Relaxed structures: Fm-3m ScB12(111) on Pnma GeS(100)

4 cells of ScB12(111) on 6 of GeS(100), with [1-21] along [001]; the film is strained by +3.3% and −2.7% in the plane and +0.1% along its normal. The learned potential PET-MAD placed the film on the substrate, for up to three pairs of terminations. DFT then relaxed up to 6 Å on each side of the interface, with the rest of the substrate held and the rest of the film rigid, and the same atoms of each slab alone.

The interface (144 B, 60 Ge, 60 S and 12 Sc atoms), relaxed in r2SCAN+rVV10:
276
Lattice="0 8.8186 0 -10.8062 0 0 0 0 50.4" pbc="T T F"
Ge -8.105 2.646 6.561
Ge -4.503 2.646 6.561
Ge -0.901 2.646 6.561
Ge -8.105 7.055 6.561
Ge -4.503 7.055 6.561
Ge -0.901 7.055 6.561
S -9.903 4.247 6.871
S -6.301 4.247 6.871
S -2.699 4.247 6.871
S -9.903 8.656 6.871
S -6.301 8.656 6.871
S -2.699 8.656 6.871
S -8.101 2.056 8.902
S -4.499 2.056 8.902
S -0.897 2.056 8.902
S -8.101 6.465 8.902
S -4.499 6.465 8.902
S -0.897 6.465 8.902
Ge -9.902 0.457 9.204
Ge -6.3 0.457 9.204
Ge -2.698 0.457 9.204
Ge -9.902 4.867 9.204
Ge -6.3 4.867 9.204
Ge -2.698 4.867 9.204
Ge -8.105 3.83 11.925
Ge -4.503 3.83 11.925
Ge -0.9 3.83 11.925
Ge -8.105 8.239 11.925
Ge -4.503 8.239 11.925
Ge -0.9 8.239 11.925
S -9.906 2.235 12.221
S -6.304 2.235 12.221
S -2.702 2.235 12.221
S -9.906 6.644 12.221
S -6.304 6.644 12.221
S -2.702 6.644 12.221
S -8.105 0.03 14.29
S -4.503 0.03 14.29
S -0.9 0.03 14.29
S -8.105 4.44 14.29
S -4.503 4.44 14.29
S -0.9 4.44 14.29
Ge -9.906 1.626 14.586
Ge -6.304 1.626 14.586
Ge -2.702 1.626 14.586
Ge -9.906 6.035 14.586
Ge -6.304 6.035 14.586
Ge -2.702 6.035 14.586
Ge -8.105 2.784 17.185
Ge -4.503 2.784 17.185
Ge -0.9 2.784 17.185
Ge -8.105 7.193 17.185
Ge -4.503 7.193 17.185
Ge -0.9 7.193 17.185
S -9.906 4.379 17.48
S -6.304 4.379 17.48
S -2.702 4.379 17.48
S -9.906 8.788 17.48
S -6.304 8.788 17.48
S -2.702 8.788 17.48
S -8.105 2.174 19.55
S -4.503 2.174 19.55
S -0.9 2.174 19.55
S -8.105 6.584 19.55
S -4.503 6.584 19.55
S -0.9 6.584 19.55
Ge -9.906 0.579 19.845
Ge -6.304 0.579 19.845
Ge -2.702 0.579 19.845
Ge -9.906 4.988 19.845
Ge -6.304 4.988 19.845
Ge -2.702 4.988 19.845
Ge -8.105 3.83 22.444
Ge -4.503 3.83 22.444
Ge -0.9 3.83 22.444
Ge -8.105 8.239 22.444
Ge -4.503 8.239 22.444
Ge -0.9 8.239 22.444
S -9.906 2.235 22.739
S -6.304 2.235 22.739
S -2.702 2.235 22.739
S -9.906 6.644 22.739
S -6.304 6.644 22.739
S -2.702 6.644 22.739
S -8.105 0.03 24.809
S -4.503 0.03 24.809
S -0.9 0.03 24.809
S -8.105 4.44 24.809
S -4.503 4.44 24.809
S -0.9 4.44 24.809
Ge -9.906 1.626 25.105
Ge -6.304 1.626 25.105
Ge -2.702 1.626 25.105
Ge -9.906 6.035 25.105
Ge -6.304 6.035 25.105
Ge -2.702 6.035 25.105
Ge -4.384 7.516 27.219
Ge -1.04 7.28 27.454
S -2.68 0.139 27.729
Ge -4.523 2.587 27.838
Ge -7.997 7.09 27.809
S -6.261 0.033 27.942
Ge -0.737 2.728 28.123
Ge -8.213 2.885 28.054
S -2.677 4.157 28.14
S -6.299 4.311 28.121
S -9.858 8.657 28.159
S -9.922 4.389 28.801
S -1.334 6.621 29.729
S -4.405 2.044 30.092
S -7.788 6.66 30.094
Ge -5.934 0.421 30.293
S -4.507 6.372 30.299
S -0.942 1.691 30.422
S -7.818 1.875 30.383
Ge -2.785 4.861 30.355
Ge -6.322 4.971 30.372
Ge -9.662 0.331 30.469
Ge -1.993 8.389 31.121
Ge -10.004 4.926 31.271
B -4.519 7.011 32.136
B -1.493 2.483 32.195
B -7.551 2.609 32.175
B -2.538 3.941 32.204
B -6.651 4.112 32.226
B -5.422 8.51 32.196
B -3.711 8.58 32.25
B -0.779 3.991 32.337
B -8.405 4.071 32.324
B -10.175 6.746 32.345
B -0.439 8.03 32.425
B -9.502 8.318 32.357
Sc -4.711 2.004 32.934
Sc -7.693 6.353 33.019
Sc -9.995 2.105 33.175
Sc -1.758 6.187 33.243
B -4.53 5.947 33.436
B -8.331 0.028 33.545
B -7.431 1.537 33.493
B -3.652 4.431 33.5
B -6.43 0.099 33.559
B -1.687 1.482 33.606
B -5.602 4.564 33.555
B -2.94 0.269 33.706
B -0.099 4.388 33.817
B -9.125 4.463 33.802
B -10.087 5.926 33.794
B -1.22 8.601 33.785
B -5.585 6.272 34.828
B -2.908 1.847 34.856
B -6.402 1.878 34.886
B -5.521 3.332 34.938
B -3.769 3.317 34.903
B -3.677 6.344 34.94
B -6.498 7.713 34.91
B -2.716 7.781 34.935
B -9.213 0.488 35.044
B -0.16 0.536 35.025
B -8.236 1.96 35.055
B -6.465 4.787 35.136
B -2.82 4.79 35.118
B -9.117 6.373 35.133
B -8.265 7.816 35.058
B -5.546 0.333 35.162
B -3.795 0.358 35.212
B -1.084 2.007 35.179
B -9.141 3.375 35.151
B -0.158 3.404 35.25
B -8.192 4.853 35.207
B -1.076 4.88 35.188
B -0.112 6.385 35.244
B -0.984 7.82 35.281
B -4.616 3.852 36.44
B -8.267 0.931 36.499
B -1.029 0.917 36.541
B -6.47 1.036 36.499
B -2.83 1.047 36.514
B -5.522 5.417 36.487
B -3.752 5.435 36.489
B -7.242 8.265 36.468
B -2.058 8.293 36.546
B -9.969 3.879 36.596
B -0.143 5.322 36.603
B -9.142 5.411 36.585
Sc -7.341 3.404 37.215
Sc -1.938 3.404 37.215
Sc -10.043 7.813 37.215
Sc -4.64 7.813 37.215
B -9.135 1.432 37.902
B -5.547 1.438 37.906
B -3.732 1.432 37.902
B -0.143 1.438 37.906
B -10.037 2.941 37.906
B -4.634 2.941 37.906
B -8.248 5.848 37.906
B -6.434 5.841 37.902
B -2.845 5.848 37.906
B -1.031 5.841 37.902
B -7.336 7.35 37.906
B -1.933 7.35 37.906
B -8.209 1.935 39.349
B -2.806 1.935 39.349
B -5.537 3.432 39.347
B -0.134 3.432 39.347
B -5.508 6.344 39.349
B -0.104 6.344 39.349
B -8.239 7.841 39.347
B -2.836 7.841 39.347
B -9.143 0.435 39.356
B -5.539 0.439 39.361
B -3.74 0.435 39.356
B -0.136 0.439 39.361
B -6.475 1.936 39.352
B -1.072 1.936 39.352
B -9.145 3.434 39.352
B -3.741 3.434 39.352
B -8.241 4.848 39.361
B -6.442 4.844 39.356
B -2.838 4.848 39.361
B -1.039 4.844 39.356
B -9.177 6.345 39.352
B -3.774 6.345 39.352
B -6.443 7.844 39.352
B -1.04 7.844 39.352
B -10.044 0.896 40.789
B -4.641 0.896 40.789
B -9.138 2.396 40.803
B -5.529 2.411 40.802
B -3.735 2.396 40.803
B -0.126 2.411 40.802
B -7.342 5.305 40.789
B -1.939 5.305 40.789
B -8.23 6.82 40.802
B -6.437 6.806 40.803
B -2.827 6.82 40.802
B -1.033 6.806 40.803
Sc -7.348 0.464 41.35
Sc -1.945 0.464 41.35
Sc -10.049 4.873 41.35
Sc -4.646 4.873 41.35
B -7.344 4.318 42.131
B -1.941 4.318 42.131
B -10.046 8.727 42.131
B -4.643 8.727 42.131
B -8.285 2.86 42.229
B -6.384 2.875 42.226
B -2.882 2.86 42.229
B -0.981 2.875 42.226
B -9.085 7.284 42.226
B -5.584 7.269 42.229
B -3.682 7.284 42.226
B -0.181 7.269 42.229
B -8.422 4.345 43.444
B -3.018 4.345 43.444
B -5.72 8.754 43.444
B -0.317 8.754 43.444
B -8.217 1.484 43.549
B -6.495 1.49 43.52
B -2.814 1.484 43.549
B -1.092 1.49 43.52
B -6.28 4.346 43.465
B -0.877 4.346 43.465
B -9.197 5.899 43.52
B -5.516 5.893 43.549
B -3.794 5.899 43.52
B -0.113 5.893 43.549
B -8.982 8.755 43.465
B -3.579 8.755 43.465
B -9.179 2.87 43.831
B -5.522 2.865 43.831
B -3.776 2.87 43.831
B -0.118 2.865 43.831
B -8.223 7.275 43.831
B -6.477 7.279 43.831
B -2.82 7.275 43.831
B -1.074 7.279 43.831

The strained slab of Fm-3m ScB12(111) alone (144 B and 12 Sc atoms), relaxed in r2SCAN+rVV10:
156
Lattice="0 8.8186 0 -10.8062 0 0 0 0 25.6" pbc="T T F"
B -1.925 2.258 6.835
B -7.326 2.681 7.263
B -8.123 4.08 7.262
B -6.536 4.083 7.26
B -10.313 6.951 7.316
B -4.34 6.95 7.319
B -9.294 8.203 7.348
B -5.363 8.2 7.35
B -3.761 8.426 7.275
B -0.092 8.424 7.278
B -2.835 3.28 7.546
B -1.02 3.285 7.542
Sc -9.845 1.793 7.869
Sc -4.817 1.789 7.862
Sc -7.333 6.341 7.905
Sc -1.922 6.736 7.949
B -7.329 1.487 8.4
B -8.219 0.006 8.466
B -6.44 0.004 8.466
B -2.808 0.171 8.538
B -1.046 0.169 8.539
B -9.111 4.59 8.516
B -5.548 4.595 8.515
B -10.378 5.795 8.513
B -4.274 5.793 8.515
B -1.925 1.72 8.604
B -10.796 4.105 8.577
B -3.866 4.1 8.581
B -2.83 5.041 9.689
B -1.022 5.04 9.687
B -6.388 1.947 9.849
B -9.268 3.364 9.81
B -5.384 3.365 9.805
B -9.117 6.268 9.791
B -5.54 6.265 9.789
B -8.267 1.946 9.852
B -8.221 7.73 9.864
B -6.436 7.728 9.863
B -9.154 0.425 9.978
B -5.507 0.425 9.979
B -3.779 0.575 9.965
B -0.075 0.574 9.967
B -8.214 4.785 10.039
B -6.446 4.784 10.037
B -3.734 6.475 10.022
B -0.117 6.473 10.022
B -2.839 7.915 10.026
B -1.012 7.913 10.024
B -2.813 2.063 10.091
B -1.036 2.064 10.088
B -3.627 3.527 10.202
B -0.223 3.527 10.199
B -3.657 5.279 11.342
B -0.198 5.273 11.34
B -2.843 0.945 11.432
B -8.228 0.984 11.384
B -6.433 0.991 11.386
B -1.015 0.955 11.434
B -9.921 3.883 11.426
B -4.734 3.882 11.427
B -9.141 5.425 11.401
B -5.521 5.42 11.4
B -7.325 8.243 11.357
B -1.922 8.303 11.459
Sc -7.332 3.385 12.092
Sc -1.929 3.385 12.092
Sc -10.034 7.795 12.092
Sc -4.63 7.795 12.092
B -9.126 1.413 12.779
B -5.537 1.42 12.783
B -3.723 1.413 12.779
B -0.134 1.42 12.783
B -10.028 2.922 12.782
B -4.625 2.922 12.782
B -8.239 5.829 12.783
B -6.425 5.822 12.779
B -2.836 5.829 12.783
B -1.021 5.822 12.779
B -7.327 7.332 12.782
B -1.923 7.332 12.782
B -9.134 0.416 14.232
B -5.53 0.42 14.237
B -3.731 0.416 14.232
B -0.127 0.42 14.237
B -8.2 1.916 14.226
B -6.466 1.917 14.228
B -2.797 1.916 14.226
B -1.063 1.917 14.228
B -9.135 3.416 14.228
B -5.528 3.413 14.223
B -3.732 3.416 14.228
B -0.125 3.413 14.223
B -8.232 4.829 14.237
B -6.433 4.825 14.232
B -2.829 4.829 14.237
B -1.03 4.825 14.232
B -9.168 6.326 14.228
B -5.498 6.325 14.226
B -3.765 6.326 14.228
B -0.095 6.325 14.226
B -8.23 7.822 14.223
B -6.434 7.825 14.228
B -2.827 7.822 14.223
B -1.031 7.825 14.228
B -10.035 0.877 15.666
B -4.632 0.877 15.666
B -9.129 2.377 15.68
B -5.519 2.392 15.678
B -3.726 2.377 15.68
B -0.116 2.392 15.678
B -7.333 5.286 15.666
B -1.93 5.286 15.666
B -8.221 6.801 15.678
B -6.427 6.787 15.68
B -2.818 6.801 15.678
B -1.024 6.787 15.68
Sc -7.338 0.445 16.227
Sc -1.935 0.445 16.227
Sc -10.04 4.854 16.227
Sc -4.637 4.854 16.227
B -7.335 4.299 17.008
B -1.932 4.299 17.008
B -10.036 8.709 17.008
B -4.633 8.709 17.008
B -8.276 2.841 17.105
B -2.873 2.841 17.105
B -6.375 2.856 17.103
B -0.971 2.856 17.103
B -9.076 7.265 17.103
B -5.575 7.251 17.105
B -3.673 7.265 17.103
B -0.172 7.251 17.105
B -8.412 4.326 18.321
B -6.271 4.327 18.342
B -3.009 4.326 18.321
B -0.868 4.327 18.342
B -8.972 8.736 18.342
B -5.711 8.736 18.321
B -3.569 8.736 18.342
B -0.308 8.736 18.321
B -8.208 1.465 18.426
B -6.486 1.471 18.396
B -2.805 1.465 18.426
B -1.083 1.471 18.396
B -9.188 5.881 18.396
B -5.507 5.874 18.426
B -3.785 5.881 18.396
B -0.103 5.874 18.426
B -5.512 2.846 18.708
B -0.109 2.846 18.708
B -9.17 2.851 18.708
B -3.767 2.851 18.708
B -8.214 7.256 18.708
B -6.468 7.26 18.708
B -2.811 7.256 18.708
B -1.065 7.26 18.708

The interface (144 B, 60 Ge, 60 S and 12 Sc atoms), relaxed in r2SCAN+rVV10:
276
Lattice="0 8.8186 0 -10.8062 0 0 0 0 51.2" pbc="T T F"
Ge -8.105 2.646 6.894
Ge -4.503 2.646 6.894
Ge -0.901 2.646 6.894
Ge -8.105 7.055 6.894
Ge -4.503 7.055 6.894
Ge -0.901 7.055 6.894
S -9.903 4.247 7.205
S -6.301 4.247 7.205
S -2.699 4.247 7.205
S -9.903 8.656 7.205
S -6.301 8.656 7.205
S -2.699 8.656 7.205
S -8.101 2.056 9.236
S -4.499 2.056 9.236
S -0.897 2.056 9.236
S -8.101 6.465 9.236
S -4.499 6.465 9.236
S -0.897 6.465 9.236
Ge -9.902 0.457 9.537
Ge -6.3 0.457 9.537
Ge -2.698 0.457 9.537
Ge -9.902 4.867 9.537
Ge -6.3 4.867 9.537
Ge -2.698 4.867 9.537
Ge -8.105 3.83 12.259
Ge -4.503 3.83 12.259
Ge -0.9 3.83 12.259
Ge -8.105 8.239 12.259
Ge -4.503 8.239 12.259
Ge -0.9 8.239 12.259
S -9.906 2.235 12.554
S -6.304 2.235 12.554
S -2.702 2.235 12.554
S -9.906 6.644 12.554
S -6.304 6.644 12.554
S -2.702 6.644 12.554
S -8.105 0.03 14.624
S -4.503 0.03 14.624
S -0.9 0.03 14.624
S -8.105 4.44 14.624
S -4.503 4.44 14.624
S -0.9 4.44 14.624
Ge -9.906 1.626 14.919
Ge -6.304 1.626 14.919
Ge -2.702 1.626 14.919
Ge -9.906 6.035 14.919
Ge -6.304 6.035 14.919
Ge -2.702 6.035 14.919
Ge -8.105 2.784 17.518
Ge -4.503 2.784 17.518
Ge -0.9 2.784 17.518
Ge -8.105 7.193 17.518
Ge -4.503 7.193 17.518
Ge -0.9 7.193 17.518
S -9.906 4.379 17.814
S -6.304 4.379 17.814
S -2.702 4.379 17.814
S -9.906 8.788 17.814
S -6.304 8.788 17.814
S -2.702 8.788 17.814
S -8.105 2.174 19.883
S -4.503 2.174 19.883
S -0.9 2.174 19.883
S -8.105 6.584 19.883
S -4.503 6.584 19.883
S -0.9 6.584 19.883
Ge -9.906 0.579 20.179
Ge -6.304 0.579 20.179
Ge -2.702 0.579 20.179
Ge -9.906 4.988 20.179
Ge -6.304 4.988 20.179
Ge -2.702 4.988 20.179
Ge -8.105 3.83 22.778
Ge -4.503 3.83 22.778
Ge -0.9 3.83 22.778
Ge -8.105 8.239 22.778
Ge -4.503 8.239 22.778
Ge -0.9 8.239 22.778
S -9.906 2.235 23.073
S -6.304 2.235 23.073
S -2.702 2.235 23.073
S -9.906 6.644 23.073
S -6.304 6.644 23.073
S -2.702 6.644 23.073
S -8.105 0.03 25.143
S -4.503 0.03 25.143
S -0.9 0.03 25.143
S -8.105 4.44 25.143
S -4.503 4.44 25.143
S -0.9 4.44 25.143
Ge -9.906 1.626 25.438
Ge -6.304 1.626 25.438
Ge -2.702 1.626 25.438
Ge -9.906 6.035 25.438
Ge -6.304 6.035 25.438
Ge -2.702 6.035 25.438
Ge -8.073 2.842 27.875
Ge -0.931 7.252 27.877
Ge -4.637 2.705 28.126
Ge -0.865 2.687 28.132
Ge -8.136 7.098 28.132
Ge -4.369 7.111 28.124
S -9.872 4.346 28.449
S -6.326 4.296 28.357
S -2.681 8.703 28.358
S -9.937 8.755 28.447
S -2.709 4.208 28.627
S -6.292 8.619 28.627
S -8.255 2.212 30.275
S -0.747 6.622 30.277
S -0.948 2.19 30.379
S -8.053 6.602 30.38
S -4.763 2.128 30.494
S -4.24 6.531 30.492
Ge -10.065 0.794 30.709
Ge -9.741 5.206 30.709
Ge -6.589 0.753 30.769
Ge -2.411 5.16 30.77
Ge -3.248 0.063 31.635
Ge -5.75 4.472 31.636
B -10.352 0.077 32.721
B -9.454 4.487 32.721
B -6.714 0.066 32.77
B -2.286 4.475 32.771
B -1.354 0.079 32.885
B -7.645 4.488 32.884
B -4.94 0.041 32.997
B -4.059 4.451 32.999
B -9.412 1.523 33.175
B -7.666 1.516 33.194
B -2.269 1.486 33.208
B -10.182 3.012 33.243
B -1.528 2.999 33.25
B -10.393 5.934 33.174
B -6.731 5.895 33.207
B -1.333 5.925 33.196
B -9.623 7.421 33.243
B -7.471 7.409 33.248
B -4.05 1.451 33.295
B -6.886 3.008 33.35
B -4.95 5.86 33.295
B -4.815 2.983 33.387
B -4.185 7.392 33.388
B -2.113 7.418 33.35
B -9.52 0.112 34.372
B -7.564 0.091 34.395
B -10.288 4.525 34.373
B -1.438 4.497 34.395
B -4.134 0.068 34.546
B -2.163 0.091 34.479
B -6.839 4.499 34.478
B -4.868 4.479 34.547
B -0.442 3.077 34.573
B -8.554 7.486 34.573
B -5.873 3.091 34.709
B -3.126 7.5 34.709
Sc -8.537 2.55 35.371
Sc -3.178 2.561 35.371
Sc -5.828 6.97 35.371
Sc -0.47 6.96 35.372
B -6.763 0.549 35.893
B -4.969 0.543 35.946
B -10.341 0.569 35.878
B -1.329 0.565 35.917
B -0.437 2.086 35.926
B -9.47 4.982 35.88
B -7.676 4.971 35.915
B -4.035 4.956 35.948
B -2.241 4.955 35.891
B -8.559 6.495 35.926
B -5.867 2.05 35.97
B -3.129 6.459 35.97
B -9.423 1.031 37.367
B -7.689 1.032 37.37
B -4.02 1.031 37.367
B -2.286 1.032 37.37
B -10.358 2.531 37.37
B -6.751 2.528 37.365
B -4.955 2.531 37.37
B -1.348 2.528 37.365
B -9.455 3.944 37.379
B -7.656 3.94 37.374
B -4.052 3.944 37.379
B -2.253 3.94 37.374
B -10.391 5.442 37.37
B -6.721 5.44 37.367
B -4.988 5.442 37.37
B -1.318 5.44 37.367
B -9.453 6.937 37.365
B -7.657 6.94 37.37
B -4.05 6.937 37.365
B -2.254 6.94 37.37
B -10.357 8.35 37.374
B -4.954 8.35 37.374
B -6.753 8.354 37.379
B -1.35 8.354 37.379
B -5.848 0.022 38.82
B -0.445 0.022 38.82
B -10.347 1.528 38.819
B -6.761 1.525 38.816
B -4.944 1.528 38.819
B -1.358 1.525 38.816
B -8.55 4.431 38.82
B -3.147 4.431 38.82
B -9.463 5.934 38.816
B -7.645 5.937 38.819
B -4.06 5.934 38.816
B -2.242 5.937 38.819
Sc -5.853 3.97 39.509
Sc -0.45 3.97 39.509
Sc -8.555 8.38 39.509
Sc -3.152 8.38 39.509
B -9.455 1.979 40.186
B -7.654 1.973 40.182
B -4.052 1.979 40.186
B -2.251 1.973 40.182
B -8.549 3.486 40.189
B -3.145 3.486 40.189
B -10.355 6.382 40.182
B -6.753 6.388 40.186
B -4.952 6.382 40.182
B -1.35 6.388 40.186
B -5.847 7.896 40.189
B -0.444 7.896 40.189
B -7.645 0.981 41.641
B -2.242 0.981 41.641
B -10.394 2.488 41.605
B -6.72 2.487 41.603
B -4.991 2.488 41.605
B -1.316 2.487 41.603
B -9.451 3.97 41.632
B -7.661 3.974 41.64
B -4.048 3.97 41.632
B -2.258 3.974 41.64
B -10.347 5.391 41.641
B -4.944 5.391 41.641
B -9.421 6.896 41.603
B -7.692 6.897 41.605
B -4.018 6.896 41.603
B -2.289 6.897 41.605
B -10.363 8.384 41.64
B -6.75 8.38 41.632
B -4.96 8.384 41.64
B -1.347 8.38 41.632
B -9.468 0.988 41.65
B -4.065 0.988 41.65
B -6.766 5.397 41.65
B -1.363 5.397 41.65
B -8.546 1.444 43.099
B -3.143 1.444 43.099
B -9.437 2.914 43.069
B -7.67 2.919 43.075
B -4.034 2.914 43.069
B -2.267 2.919 43.075
B -5.844 5.853 43.099
B -0.441 5.853 43.099
B -10.371 7.329 43.075
B -6.736 7.323 43.069
B -4.968 7.329 43.075
B -1.333 7.323 43.069
Sc -5.866 1.008 43.567
Sc -0.463 1.008 43.567
Sc -8.568 5.417 43.567
Sc -3.164 5.417 43.567
B -8.533 0.352 44.304
B -3.13 0.352 44.304
B -10.447 3.377 44.307
B -6.644 3.386 44.297
B -5.044 3.377 44.307
B -1.24 3.386 44.297
B -5.831 4.761 44.304
B -0.428 4.761 44.304
B -9.345 7.795 44.297
B -7.746 7.786 44.307
B -3.942 7.795 44.297
B -2.343 7.786 44.307

The strained slab of Fm-3m ScB12(111) alone (144 B and 12 Sc atoms), relaxed in r2SCAN+rVV10:
156
Lattice="0 8.8186 0 -10.8062 0 0 0 0 25.6" pbc="T T F"
B -8.694 5.911 6.907
B -9.739 4.522 6.952
B -1.237 0.032 7.133
B -10.34 0.15 7.136
B -2.318 4.499 7.137
B -7.669 7.316 7.127
B -5.761 1.51 7.237
B -4.009 4.413 7.162
B -4.977 8.748 7.188
B -6.707 8.815 7.219
B -3.982 1.349 7.319
B -2.298 1.461 7.291
B -6.994 5.76 7.296
B -1.211 5.801 7.304
B -10.349 6.007 7.324
B -9.433 7.469 7.329
B -7.541 1.444 7.445
B -9.21 1.575 7.375
B -10.197 2.999 7.441
B -1.45 2.957 7.511
B -5.28 5.67 7.527
B -2.072 7.392 7.492
B -4.705 2.881 7.564
B -4.334 7.248 7.562
B -6.152 2.944 8.618
B -6.697 4.618 8.606
B -2.208 0.032 8.711
B -9.439 0.115 8.706
B -4.915 4.267 8.67
B -1.412 4.431 8.711
B -10.352 4.564 8.694
B -4.048 0.043 8.768
B -7.636 0.248 8.813
B -0.391 3.049 8.824
B -3.144 7.371 8.794
B -8.413 7.537 8.797
Sc -3.036 2.508 9.531
Sc -0.49 6.97 9.542
Sc -8.568 2.532 9.604
Sc -5.958 6.991 9.553
B -10.348 0.523 10.116
B -1.338 0.532 10.124
B -4.944 0.594 10.129
B -0.423 2.036 10.143
B -5.898 2.09 10.105
B -4.06 4.851 10.116
B -2.26 4.915 10.122
B -9.44 4.998 10.101
B -7.618 4.997 10.082
B -3.183 6.402 10.143
B -8.526 6.506 10.115
B -6.748 0.573 10.174
B -9.424 1.02 11.569
B -7.69 1.021 11.572
B -4.021 1.02 11.569
B -2.287 1.021 11.572
B -10.359 2.52 11.572
B -6.752 2.517 11.567
B -4.956 2.52 11.572
B -1.349 2.517 11.567
B -9.455 3.933 11.581
B -7.657 3.929 11.576
B -4.052 3.933 11.581
B -2.253 3.929 11.576
B -10.391 5.431 11.572
B -6.722 5.429 11.569
B -4.988 5.431 11.572
B -1.319 5.429 11.569
B -9.454 6.926 11.567
B -7.658 6.929 11.572
B -4.05 6.926 11.567
B -2.255 6.929 11.572
B -10.358 8.338 11.576
B -6.754 8.343 11.581
B -4.955 8.338 11.576
B -1.351 8.343 11.581
B -5.849 0.011 13.022
B -0.446 0.011 13.022
B -10.347 1.516 13.021
B -6.762 1.514 13.018
B -4.944 1.516 13.021
B -1.359 1.514 13.018
B -8.55 4.42 13.022
B -3.147 4.42 13.022
B -9.463 5.923 13.018
B -7.646 5.926 13.021
B -4.06 5.923 13.018
B -2.243 5.926 13.021
Sc -5.854 3.959 13.71
Sc -0.451 3.959 13.71
Sc -8.556 8.368 13.71
Sc -3.152 8.368 13.71
B -9.456 1.968 14.388
B -7.654 1.962 14.383
B -4.052 1.968 14.388
B -2.251 1.962 14.383
B -8.549 3.475 14.391
B -3.146 3.475 14.391
B -10.356 6.371 14.383
B -6.754 6.377 14.388
B -4.953 6.371 14.383
B -1.351 6.377 14.388
B -5.848 7.885 14.391
B -0.445 7.885 14.391
B -7.646 0.97 15.843
B -2.243 0.97 15.843
B -10.394 2.477 15.806
B -6.72 2.476 15.804
B -4.991 2.477 15.806
B -1.317 2.476 15.804
B -9.452 3.959 15.834
B -7.662 3.963 15.841
B -4.049 3.959 15.834
B -2.259 3.963 15.841
B -10.347 5.38 15.843
B -4.944 5.38 15.843
B -9.422 6.885 15.804
B -7.693 6.886 15.806
B -4.019 6.885 15.804
B -2.29 6.886 15.806
B -10.364 8.373 15.841
B -6.75 8.369 15.834
B -4.96 8.373 15.841
B -1.347 8.369 15.834
B -9.468 0.977 15.852
B -4.065 0.977 15.852
B -6.767 5.386 15.852
B -1.364 5.386 15.852
B -8.546 1.433 17.301
B -3.143 1.433 17.301
B -9.438 2.903 17.271
B -7.67 2.908 17.276
B -4.035 2.903 17.271
B -2.267 2.908 17.276
B -5.845 5.842 17.301
B -0.442 5.842 17.301
B -10.372 7.318 17.276
B -6.736 7.312 17.271
B -4.969 7.318 17.276
B -1.333 7.312 17.271
Sc -5.867 0.997 17.768
Sc -0.464 0.997 17.768
Sc -8.568 5.406 17.768
Sc -3.165 5.406 17.768
B -8.534 0.341 18.506
B -3.131 0.341 18.506
B -10.448 3.366 18.508
B -6.644 3.375 18.498
B -5.045 3.366 18.508
B -1.241 3.375 18.498
B -5.832 4.75 18.506
B -0.429 4.75 18.506
B -9.346 7.784 18.498
B -7.746 7.775 18.508
B -3.943 7.784 18.498
B -2.343 7.775 18.508
